Relaxed surfaces of InSb (F-43m)

Miller indices refer to the conventional cell with roughly a = 6.5 Å. A slab's termination, or an adsorbate's site, needn't be the most stable one. Unless it was free, the lattice is the bulk crystal's, which may come from another functional.

A (110) slab (7 In and 7 Sb atoms), relaxed in LDA:
14
Lattice="4.5605 0 0 0 6.4495 0 0 0 28.0216" pbc="T T F"
Sb 2.28 1.738 6.891
In 0 0.391 7.726
In 2.28 3.087 9.351
Sb 0 4.71 9.489
Sb 2.28 1.54 11.704
In 0 6.367 11.751
In 2.28 3.126 14.011
Sb 0 4.74 14.011
Sb 2.28 1.54 16.318
In 0 6.367 16.271
Sb 0 4.71 18.533
In 2.28 3.087 18.67
In 0 0.391 20.296
Sb 2.28 1.738 21.131

A (311) slab (16 In and 16 Sb atoms), relaxed in LDA with the first 12 atoms held:
32
Lattice="7.8991 0 0 2.633 8.7327 0 0 0 28.4384" pbc="T T F"
Sb 6.583 2.779 11.545
Sb 7.899 7.145 11.545
In 5.266 0.794 13.004
In 6.583 5.16 13.004
Sb 2.633 1.588 13.49
Sb 3.95 5.954 13.49
In 2.633 3.969 14.948
In 3.95 8.336 14.948
Sb 6.583 0.397 15.435
Sb 7.899 4.763 15.435
In 6.583 2.779 16.893
In 7.899 7.145 16.893
Sb 5.003 0.856 7.382
Sb 6.279 5.253 7.392
In 7.679 0.951 7.932
In 8.444 3.657 7.874
In 5.266 3.155 9.018
In 6.77 7.487 8.988
Sb 2.666 4.002 9.649
Sb 4.09 8.284 9.649
In 1.339 1.978 11.063
In 2.625 6.391 11.06
Sb 5.276 7.996 17.333
Sb 3.932 3.538 17.492
In 4.258 5.951 18.894
In 2.678 1.491 19.011
Sb 9.44 6.695 19.233
Sb 7.846 2.395 19.422
In 6.045 0.412 20.26
In 7.487 5.044 20.276
Sb 3.573 0.4 21.483
Sb 5.399 6.401 21.458

A (310) slab (30 In and 30 Sb atoms), relaxed in LDA with the first 24 atoms held:
60
Lattice="10.1976 0 0 0 12.8991 0 0 0 29.6364" pbc="T T F"
In 8.158 0 12.269
Sb 3.059 4.837 12.269
In 8.158 6.45 12.269
Sb 3.059 11.287 12.269
Sb 6.119 1.612 13.289
In 1.02 3.225 13.289
Sb 6.119 8.062 13.289
In 1.02 9.674 13.289
In 4.079 0 14.308
Sb 9.178 4.837 14.308
In 4.079 6.45 14.308
Sb 9.178 11.287 14.308
Sb 2.04 1.612 15.328
In 7.138 3.225 15.328
Sb 2.04 8.062 15.328
In 7.138 9.674 15.328
In 0 0 16.348
Sb 5.099 4.837 16.348
In 0 6.45 16.348
Sb 5.099 11.287 16.348
Sb 8.158 1.612 17.368
In 3.059 3.225 17.368
Sb 8.158 8.062 17.368
In 3.059 9.674 17.368
Sb 8.89 1.003 7.211
Sb 0.586 11.86 7.87
Sb 0.836 5.049 7.958
In 3.357 3.977 8.102
In 6.65 0.399 8.689
In 5.253 5.925 8.808
Sb 3.857 8.288 8.93
In 9.428 3.079 9.096
Sb 4.12 1.504 9.169
In 9.454 10.217 9.634
In 2.054 6.436 10.118
Sb 7.308 4.703 10.219
In 1.961 12.808 10.174
Sb 6.977 11.156 10.392
In 5.125 3.201 11.237
Sb 0.027 8.058 11.219
In 4.881 9.444 11.217
Sb 0.045 1.601 11.305
Sb 0.976 11.276 18.331
Sb 0.991 4.831 18.417
In 6.344 6.209 18.419
In 6.085 12.887 18.401
Sb 4.242 7.924 19.234
Sb 3.911 1.49 19.428
In 9.165 3.205 19.523
In 9.255 9.586 19.46
In 1.763 6.99 19.999
Sb 7.094 11.181 20.46
In 1.798 12.751 20.541
Sb 7.371 5.066 20.712
In 5.97 2.705 20.841
In 4.565 10.069 20.938
In 7.862 0.752 21.537
Sb 0.188 1.819 21.68
Sb 0.433 8.634 21.763
Sb 2.329 10.671 22.423

A (211) slab (24 In and 24 Sb atoms), relaxed in LDA with the first 16 atoms held:
48
Lattice="9.121 0 0 0 11.1709 0 0 0 28.8216" pbc="T T F"
In 2.28 0 12.436
In 6.841 0 12.436
Sb 2.28 8.378 12.436
Sb 6.841 8.378 12.436
Sb 0 4.655 13.753
Sb 4.561 4.655 13.753
In 0 7.447 13.753
In 4.561 7.447 13.753
Sb 2.28 0.931 15.069
Sb 6.841 0.931 15.069
In 2.28 3.724 15.069
In 6.841 3.724 15.069
In 0 0 16.386
In 4.561 0 16.386
Sb 0 8.378 16.386
Sb 4.561 8.378 16.386
Sb 2.28 0.638 6.824
Sb 6.841 0.617 6.82
Sb 0.001 8.243 8.127
Sb 4.559 8.243 8.127
In 2.28 2.873 8.22
In 6.841 2.866 8.189
In 0.003 11.022 8.404
In 4.558 11.022 8.404
In 2.28 7.823 9.668
In 6.841 7.832 9.667
Sb 2.28 4.884 10.012
Sb 6.841 4.885 9.97
Sb 4.561 0.869 11.048
Sb 9.12 0.869 11.048
In 4.574 3.659 11.163
In 9.107 3.659 11.163
Sb 2.28 4.639 17.638
In 2.28 7.432 17.679
In 6.841 7.426 17.712
Sb 6.841 4.628 17.778
Sb 4.844 0.897 19.059
Sb 8.837 0.897 19.059
In 0.077 3.704 19.06
In 4.484 3.704 19.06
In 2.28 0.074 19.551
Sb 2.28 8.528 20.296
Sb 6.841 8.359 20.383
In 0.061 6.936 20.922
In 4.499 6.936 20.922
In 6.841 0.157 21.242
Sb 0.852 4.428 21.712
Sb 3.709 4.428 21.712

A (531) slab (14 In and 14 Sb atoms), relaxed in LDA with the first 12 atoms held:
28
Lattice="7.8991 0 0 -1.3165 7.7886 0 0 0 29.3299" pbc="T T F"
Sb 3.95 0.668 11.531
In 1.317 0.223 12.348
Sb 0 2.67 12.621
In 5.266 2.225 13.438
Sb 3.95 4.673 13.711
In 1.317 4.228 14.529
Sb 0 6.676 14.801
In 5.266 6.231 15.619
Sb 5.266 0.89 15.891
In 2.633 0.445 16.709
Sb 1.317 2.893 16.982
In 6.583 2.448 17.799
Sb 1.832 6.962 7.492
Sb 6.994 2.371 7.951
In 0.747 0.193 8.577
In 4.656 1.147 8.865
Sb 2.585 4.652 9.031
In 0.082 3.929 10.103
Sb 6.503 6.275 10.593
In 3.773 5.92 11.21
Sb 5.255 4.906 18.057
In 2.65 4.443 18.919
Sb 1.314 6.923 19.18
In 6.632 6.254 20.094
Sb 6.615 1.107 20.384
In 3.814 1.214 20.585
In -0.143 3.659 21.103
Sb 2.673 3.519 21.575
